Relaxed structures: Pna21 LiB3O5(100) on C2/m AlNbO4(110)

2 cells of LiB3O5(100) on 2 of AlNbO4(110), with [010] along [1-12]; the film is strained by +4.2% and −0.7% in the plane and −0.2% along its normal. The learned potential PET-MAD placed the film on the substrate, for up to three pairs of terminations. DFT then relaxed up to 6 Å on each side of the interface, with the rest of the substrate held and the rest of the film rigid, and the same atoms of each slab alone.

The strained slab of Pna21 LiB3O5(100) alone (60 B, 20 Li and 100 O atoms), relaxed in r2SCAN+rVV10:
180
Lattice="-4.4462 6.1866 0 -8.2298 -6.1866 0 0 0 36" pbc="T T F"
O -7.452 -2.936 6.547
O -3.34 0.157 6.547
Li -5.715 -2.879 6.77
Li -1.602 0.216 6.769
B -8.35 -3.148 7.437
B -4.236 -0.054 7.438
O -8.991 -4.417 7.637
O -4.876 -1.324 7.637
O -8.794 -2.178 8.398
O -4.681 0.916 8.399
B -5.451 -1.698 8.821
B -1.337 1.395 8.821
O -5.613 -3.026 8.986
O -1.499 0.067 8.986
B -9.559 -2.475 9.461
B -5.444 0.619 9.463
O -5.875 -0.697 9.724
O -1.761 2.396 9.723
O -10.3 0.865 9.771
O -6.185 3.958 9.773
B -5.758 -3.887 10.148
B -1.644 -0.793 10.147
O -9.891 -1.482 10.368
B -9.599 -0.092 10.383
O -5.776 1.611 10.371
B -5.484 3.001 10.384
O -7.012 -3.456 10.848
O -2.898 -0.362 10.848
Li -7.153 -1.413 11.13
Li -3.037 1.68 11.13
O -9.092 2.519 11.069
O -4.977 5.613 11.067
O -8.505 0.198 11.212
O -4.389 3.291 11.212
B -8.416 1.529 11.671
B -4.302 4.623 11.668
B -7.475 -4.204 11.883
B -3.361 -1.11 11.882
O -8.767 -3.894 12.329
O -4.653 -0.801 12.328
O -11.222 0.997 12.484
O -7.109 4.091 12.484
Li -9.952 -2.192 12.604
Li -5.837 0.902 12.603
O -7.627 1.76 12.77
O -3.512 4.854 12.767
B -5.303 -1.738 13.116
O -6.664 -1.549 13.115
B -1.189 1.355 13.116
O -2.549 1.544 13.115
B -11.786 0.012 13.403
B -7.671 3.105 13.403
O -4.631 -2.72 13.779
O -0.516 0.374 13.779
O -8.914 -1.177 13.937
O -4.799 1.917 13.937
B -7.507 -1.533 14.315
B -3.392 1.56 14.315
B -9.58 -0.192 14.601
O -10.939 -0.002 14.601
B -5.465 2.901 14.601
O -6.824 3.091 14.601
O -7.482 -2.889 14.918
O -3.367 0.204 14.918
Li -5.652 -3.742 15.189
Li -1.537 -0.648 15.189
O -6.96 -0.574 15.257
O -2.845 2.52 15.257
O -8.942 0.733 15.415
O -4.827 3.826 15.415
B -7.659 0.411 15.858
B -3.544 3.504 15.858
B -8.286 -3.148 15.992
B -4.171 -0.055 15.992
O -8.389 -4.479 16.397
O -4.274 -1.386 16.397
O -8.949 -2.175 16.638
O -4.834 0.919 16.638
Li -11.566 0.071 16.655
Li -7.451 3.165 16.655
O -7.187 1.125 16.924
O -3.072 4.218 16.924
O -5.535 -3.098 17.25
O -1.42 -0.005 17.25
B -5.313 -1.732 17.252
B -1.198 1.361 17.252
B -10.036 -2.401 17.563
B -5.921 0.692 17.563
O -6.005 -0.776 17.946
O -1.89 2.318 17.946
O -10.284 0.772 18.055
O -6.169 3.865 18.055
B -5.76 -3.946 18.434
B -1.645 -0.853 18.434
O -9.817 -1.554 18.748
B -9.595 -0.188 18.746
O -5.702 1.54 18.748
B -5.48 2.905 18.746
O -7.024 -3.516 19.075
O -2.909 -0.422 19.075
Li -7.287 -1.476 19.345
Li -3.172 1.617 19.345
O -9.116 2.463 19.355
O -5.001 5.556 19.355
O -8.558 0.161 19.603
O -4.444 3.254 19.603
B -8.454 1.491 20.006
B -4.339 4.585 20.006
B -7.496 -4.229 20.142
B -3.381 -1.136 20.142
O -8.778 -3.908 20.586
O -4.663 -0.815 20.586
O -11.244 0.974 20.745
O -7.129 4.067 20.745
Li -9.935 -2.196 20.807
Li -5.82 0.897 20.807
O -7.649 1.751 21.08
O -3.534 4.844 21.08
B -5.303 -1.738 21.4
O -6.664 -1.549 21.399
B -1.189 1.355 21.4
O -2.549 1.544 21.399
B -11.786 0.012 21.687
B -7.671 3.105 21.687
O -4.631 -2.72 22.063
O -0.516 0.374 22.063
O -8.914 -1.177 22.221
O -4.799 1.917 22.221
B -7.507 -1.533 22.6
B -3.392 1.56 22.6
B -9.58 -0.192 22.885
O -10.939 -0.002 22.885
B -5.465 2.901 22.885
O -6.824 3.091 22.885
O -7.459 -2.875 23.236
O -3.344 0.218 23.236
Li -5.682 -3.758 23.372
Li -1.567 -0.665 23.372
O -6.947 -0.549 23.516
O -2.832 2.544 23.516
O -8.933 0.747 23.669
O -4.818 3.841 23.669
B -7.643 0.436 24.116
B -3.528 3.529 24.116
B -8.248 -3.104 24.333
B -4.133 -0.011 24.333
O -8.328 -4.432 24.799
O -4.213 -1.338 24.799
O -8.932 -2.118 24.929
Li -11.44 0.134 24.856
O -4.817 0.975 24.929
Li -7.325 3.227 24.856
O -11.299 -1.909 25.15
O -7.184 1.184 25.15
O -5.585 -3.018 25.645
B -5.306 -1.628 25.628
O -1.47 0.075 25.645
B -1.191 1.465 25.628
B -10.045 -2.333 25.848
B -5.93 0.76 25.848
O -6.016 -0.674 26.231
O -1.901 2.42 26.231
O -10.149 0.863 26.271
O -6.034 3.956 26.271
B -9.721 2.176 26.556
B -5.606 5.27 26.556
O -9.907 -1.469 27.007
O -5.792 1.624 27.007
B -9.757 -0.141 27.181
B -5.642 2.952 27.181
O -8.977 2.459 27.639
O -4.862 5.552 27.639
O -9.23 0.224 28.391
O -5.115 3.317 28.391
B -8.557 1.472 28.595
B -4.442 4.565 28.595
Li -10.043 -1.353 29.193
Li -5.928 1.74 29.193
O -7.644 1.652 29.475
O -3.529 4.745 29.475
